Relaxed point defects in ZnS2Be (P3m1)

Each is one defect in a periodic cell, named by the atoms that it adds and removes. Nearby atoms may have rearranged, and its site needn't be the most stable one. Unless it was free, the lattice is the bulk crystal's, which may come from another functional.

P in place of one S atom (Be14PS27Zn14, charge +1), loosely relaxed in r2SCAN:
56
Lattice="-7.2508 -6.2794 0 -9.0635 3.1397 0 0 0 -11.9541" pbc="T T T"
Zn -5.453 -1.084 -11.942
Zn -1.835 -1.051 -11.907
Zn -9.102 -1.041 -11.915
S -10.81 -4.182 -9.679
S -7.204 -4.092 -9.666
S -12.66 -1.021 -9.672
S -5.393 -0.995 -9.656
S -7.153 2.076 -9.66
S -9.031 -1.026 -9.621
S -1.775 -1.026 -9.581
Zn -16.213 -3.078 -9.078
Zn -12.599 -3.11 -8.784
Zn -5.368 -3.069 -8.772
Zn -9.046 -3.118 -8.712
Zn -10.845 0.003 -8.712
Zn -7.225 -0.007 -8.709
Zn -3.598 0.048 -8.71
S -12.55 -3.116 -6.481
S -5.335 -3.044 -6.473
S -9.011 -3.105 -6.407
S -10.816 0.042 -6.409
S -7.202 0.004 -6.407
S -3.551 0.048 -6.409
Be -14.266 -1.962 -6.104
P -16.108 -3.037 -5.974
Be -10.803 -2.052 -5.785
Be -7.215 -2.067 -5.786
Be -3.557 -2.032 -5.781
Be -5.396 1.041 -5.784
Be -9.016 -5.167 -5.663
Be -9.001 1.045 -5.665
S -14.963 -2.382 -4.087
S -10.922 -2.131 -3.66
S -7.312 -2.072 -3.665
S -3.657 -2.112 -3.657
S -5.481 0.971 -3.663
S -9.204 -5.24 -3.569
S -9.167 0.927 -3.568
Be -12.504 -3.363 -2.995
Be -9.11 -3.165 -2.958
Be -5.51 -2.821 -2.968
Be -0.233 -0.135 -2.975
Be -7.33 -0.018 -2.953
Be -3.684 -0.031 -2.957
Be -10.937 -0.074 -2.943
S -12.748 -3.151 -0.972
S -5.47 -3.181 -0.959
S -9.108 -3.123 -0.89
S -10.917 -0.001 -0.867
S -7.272 -0.04 -0.879
S -3.655 -0.023 -0.874
S -0.032 -0.012 -0.895
Zn -10.914 -4.197 -0.022
Zn -7.3 -4.184 -0.036
Zn -12.715 -1.067 -0.019
Zn -7.277 2.055 -0.028

P in place of one S atom (Be14PS27Zn14, atomic moments summing to 0.6 μB), loosely relaxed in r2SCAN:
56
Lattice="-7.2508 -6.2794 0 -9.0635 3.1397 0 0 0 -11.9541" pbc="T T T"
Zn -1.796 -1.04 -11.908
S -10.845 -4.181 -9.671
S -7.237 -4.136 -9.685
S -12.66 -1.027 -9.658
S -5.415 -1.019 -9.665
S -7.22 2.102 -9.66
S -9.059 -1.024 -9.649
S -1.753 -1.001 -9.576
Zn -7.152 -6.177 -8.75
Zn -12.651 -3.13 -8.774
Zn -5.416 -3.11 -8.773
Zn -9.059 -3.115 -8.741
Zn -10.859 0.022 -8.723
Zn -7.24 0.013 -8.736
Zn -3.619 0.022 -8.735
S -12.657 -3.155 -6.456
S -5.422 -3.131 -6.46
S -9.075 -3.124 -6.431
P -0.08 -0.051 -6.385
S -10.894 -0.025 -6.417
S -7.249 -0.031 -6.424
S -3.668 -0.001 -6.427
Be -14.413 -2.066 -5.858
Be -9.11 -5.234 -5.776
Be -10.871 -2.094 -5.762
Be -7.255 -2.105 -5.776
Be -3.621 -2.083 -5.772
Be -5.464 1.028 -5.765
Be -9.071 1.021 -5.736
S -14.543 -2.124 -3.715
S -7.264 -2.102 -3.661
S -3.635 -2.103 -3.657
S -9.088 -5.24 -3.642
S -10.897 -2.098 -3.645
S -9.076 1.016 -3.623
S -5.449 1.032 -3.649
Be -12.704 -3.16 -3.018
Be -9.076 -3.149 -2.998
Be -5.45 -3.147 -3.028
Be -10.883 -0.01 -2.977
Be -7.257 -0.016 -2.989
Be -3.63 -0.011 -2.986
Be -0.031 -0.028 -2.994
S -5.44 -3.155 -0.937
S -12.694 -3.132 -0.925
S -9.082 -3.13 -0.91
S -10.879 0.012 -0.88
S -7.244 -0.006 -0.901
S -3.618 -0.015 -0.888
S -0.001 -0.001 -0.9
Zn -10.887 -4.193 -0.018
Zn -7.262 -4.179 -0.036
Zn -5.436 -1.07 -0.015
Zn -12.692 -1.046 -0.009
Zn -9.06 -1.043 -0.001
Zn -7.242 2.091 -0.016
